Relaxed structures: Fm-3m LaS(100) on P-6m2 InSe(0001)

5 cells of LaS(100) on 6 of InSe(0001), with [011] along [11-20]; the film is strained by +0.9% and −2.9% in the plane and +0.5% along its normal. The learned potential PET-MAD placed the film on the substrate, for up to three pairs of terminations. DFT then relaxed up to 6 Å on each side of the interface, with the rest of the substrate held and the rest of the film rigid, and the same atoms of each slab alone.

The interface (48 In, 20 La, 20 S and 48 Se atoms), relaxed in r2SCAN+rVV10:
136
Lattice="4.026 0 0 0 20.9196 0 0 0 56" pbc="T T F"
Se 0.005 0.007 6.61
Se 2.018 3.493 6.61
Se 0.005 6.98 6.61
Se 2.018 10.467 6.61
Se 0.005 13.953 6.61
Se 2.018 17.44 6.61
In 0.005 2.331 7.882
In 2.018 5.817 7.882
In 0.005 9.304 7.882
In 2.018 12.79 7.882
In 0.005 16.277 7.882
In 2.018 19.764 7.882
In 0 2.324 10.672
In 2.013 5.811 10.672
In 0 9.298 10.672
In 2.013 12.784 10.672
In 0 16.271 10.672
In 2.013 19.757 10.672
Se 0 0 11.939
Se 2.013 3.487 11.939
Se 0 6.973 11.939
Se 2.013 10.46 11.939
Se 0 13.946 11.939
Se 2.013 17.433 11.939
Se 2.013 1.162 15.061
Se 0 4.649 15.061
Se 2.013 8.135 15.061
Se 0 11.622 15.061
Se 2.013 15.109 15.061
Se 0 18.595 15.061
In 0 0 16.329
In 2.013 3.487 16.329
In 0 6.973 16.329
In 2.013 10.46 16.329
In 0 13.946 16.329
In 2.013 17.433 16.329
In 0 0 19.117
In 2.013 3.487 19.117
In 0 6.973 19.117
In 2.013 10.46 19.117
In 0 13.946 19.117
In 2.013 17.433 19.117
Se 2.013 1.162 20.385
Se 0 4.649 20.385
Se 2.013 8.135 20.385
Se 0 11.622 20.385
Se 2.013 15.109 20.385
Se 0 18.595 20.385
Se 0 0 23.506
Se 2.013 3.487 23.506
Se 0 6.973 23.506
Se 2.013 10.46 23.506
Se 0 13.946 23.506
Se 2.013 17.433 23.506
In 0 2.324 24.774
In 2.013 5.811 24.774
In 0 9.298 24.774
In 2.013 12.784 24.774
In 0 16.271 24.774
In 2.013 19.757 24.774
In 0 2.324 27.562
In 2.013 5.811 27.562
In 0 9.298 27.562
In 2.013 12.784 27.562
In 0 16.271 27.562
In 2.013 19.757 27.562
Se 0 0 28.83
Se 2.013 3.487 28.83
Se 0 6.973 28.83
Se 2.013 10.46 28.83
Se 0 13.946 28.83
Se 2.013 17.433 28.83
Se 2.013 1.162 31.951
Se 0 4.649 31.951
Se 2.013 8.135 31.951
Se 0 11.622 31.951
Se 2.013 15.109 31.951
Se 0 18.595 31.951
In 2.01 3.478 33.153
In 0.003 7.013 33.224
In 2.023 10.457 33.225
In 4.011 13.989 33.242
In 0.004 20.87 33.199
In 1.983 17.39 33.314
In 3.878 16.852 35.476
In 1.987 3.409 35.91
In 1.985 11.232 35.892
In 4.024 7.033 36.036
In 0.807 13.775 35.959
In 0.081 20.726 36.035
Se 3.989 4.556 37.155
Se 2.089 1.118 37.253
Se 2.769 15.047 37.358
Se 3.974 10.492 37.469
Se 0.225 18.585 37.511
Se 2.018 7.633 37.574
La 2.176 10.051 39.84
La 2.263 18.467 39.911
La 2.245 5.867 40.08
La 2.261 14.309 40.247
La 2.259 1.727 40.341
S 0.26 16.409 40.441
S 0.244 20.559 40.425
S 0.248 3.795 40.452
S 0.183 7.997 40.468
S 0.228 12.205 40.451
S 2.249 5.924 43.123
S 2.245 10.099 43.079
S 2.258 18.472 43.093
S 2.256 1.73 43.232
S 2.255 14.292 43.186
La 0.231 8.017 43.342
La 0.237 12.183 43.341
La 0.245 16.396 43.347
La 0.244 20.552 43.344
La 0.242 3.829 43.35
La 2.253 1.736 46.197
S 0.239 3.828 46.191
La 2.253 5.92 46.197
S 0.239 8.012 46.191
La 2.253 10.104 46.197
S 0.239 12.196 46.191
La 2.253 14.288 46.197
S 0.239 16.38 46.191
La 2.253 18.472 46.197
S 0.239 20.564 46.191
La 0.239 3.83 49.008
La 0.239 8.014 49.008
La 0.239 12.197 49.008
La 0.239 16.381 49.008
La 0.239 20.565 49.008
S 2.254 1.737 49.26
S 2.254 5.921 49.26
S 2.254 10.105 49.26
S 2.254 14.289 49.26
S 2.254 18.473 49.26

The strained slab of Fm-3m LaS(100) alone (20 La and 20 S atoms), relaxed in r2SCAN+rVV10:
40
Lattice="4.026 0 0 0 20.9196 0 0 0 22.4" pbc="T T F"
S 0.267 3.886 6.687
S 0.267 8.07 6.687
S 0.267 12.254 6.687
S 0.267 16.438 6.686
S 0.267 20.622 6.688
La 2.28 1.794 6.946
La 2.28 5.978 6.947
La 2.28 10.162 6.946
La 2.28 14.346 6.946
La 2.28 18.529 6.947
La 0.267 3.884 9.725
La 0.267 8.068 9.726
La 0.267 12.252 9.725
La 0.267 16.436 9.726
La 0.267 20.62 9.726
S 2.28 1.792 9.757
S 2.28 5.976 9.757
S 2.28 10.16 9.757
S 2.28 14.344 9.757
S 2.28 18.528 9.757
La 2.281 1.79 12.665
S 0.267 3.882 12.658
La 2.281 5.973 12.665
S 0.267 8.066 12.658
La 2.281 10.157 12.665
S 0.267 12.25 12.658
La 2.281 14.341 12.665
S 0.267 16.434 12.658
La 2.281 18.525 12.665
S 0.267 20.617 12.658
La 0.267 3.883 15.476
La 0.267 8.067 15.476
La 0.267 12.251 15.476
La 0.267 16.435 15.476
La 0.267 20.619 15.476
S 2.282 1.791 15.728
S 2.282 5.975 15.728
S 2.282 10.159 15.728
S 2.282 14.343 15.728
S 2.282 18.527 15.728
